Relaxed structures from a DFT study of gaseous Zn(OAc)2; name: bis(acetato)zinc

They can include metastable forms and fragments. An ion may have rearranged or come apart. Learned potentials proposed many of the starting structures.

The neutral form of Zn(OAc)2 (4 C, 6 H, 4 O and 1 Zn atoms, singlet), relaxed in ωB97X-D3(BJ):
15
pbc="F F F"
Zn 0.037 0.006 -0.002
O 0.732 1.781 0.686
C -0.187 1.748 1.566
C -0.355 2.875 2.544
O -0.982 0.753 1.582
H -0.778 2.504 3.487
H -1.063 3.598 2.11
H 0.602 3.384 2.713
O 0.86 -1.792 -0.447
C 0.245 -1.746 -1.56
C 0.342 -2.88 -2.54
O -0.48 -0.731 -1.816
H 0.292 -2.499 -3.568
H 1.26 -3.457 -2.376
H -0.524 -3.542 -2.38

The cation of Zn(OAc)2 (4 C, 6 H, 4 O and 1 Zn atoms, charge +1, doublet), relaxed in ωB97X-D3(BJ):
15
pbc="F F F"
Zn -0.158 -0.249 0.318
O -0.514 1.427 1.284
C -1.025 0.711 2.218
C -1.615 1.329 3.44
O -1.028 -0.559 2.039
H -1.624 0.611 4.269
H -2.654 1.608 3.203
H -1.069 2.244 3.703
O 1.28 0.707 -2.426
C 1.112 -0.557 -2.296
C 1.6 -1.398 -3.428
O 0.567 -1.016 -1.266
H 0.736 -1.958 -3.817
H 2.053 -0.792 -4.225
H 2.339 -2.106 -3.018

The anion of Zn(OAc)2 (4 C, 6 H, 4 O and 1 Zn atoms, charge -1, doublet), relaxed in ωB97X-D3(BJ):
15
pbc="F F F"
Zn -1.658 0.4 -0.661
O -0.28 1.711 0.152
C -0.605 1.586 1.381
C 0.202 2.406 2.382
O -1.529 0.846 1.775
H -0.138 2.219 3.41
H 0.101 3.476 2.142
H 1.269 2.148 2.288
O -0.754 -1.448 -0.579
C -0.097 -1.412 -1.676
C 0.752 -2.639 -1.991
O -0.128 -0.448 -2.465
H 1.287 -2.513 -2.943
H 1.473 -2.803 -1.175
H 0.104 -3.528 -2.04
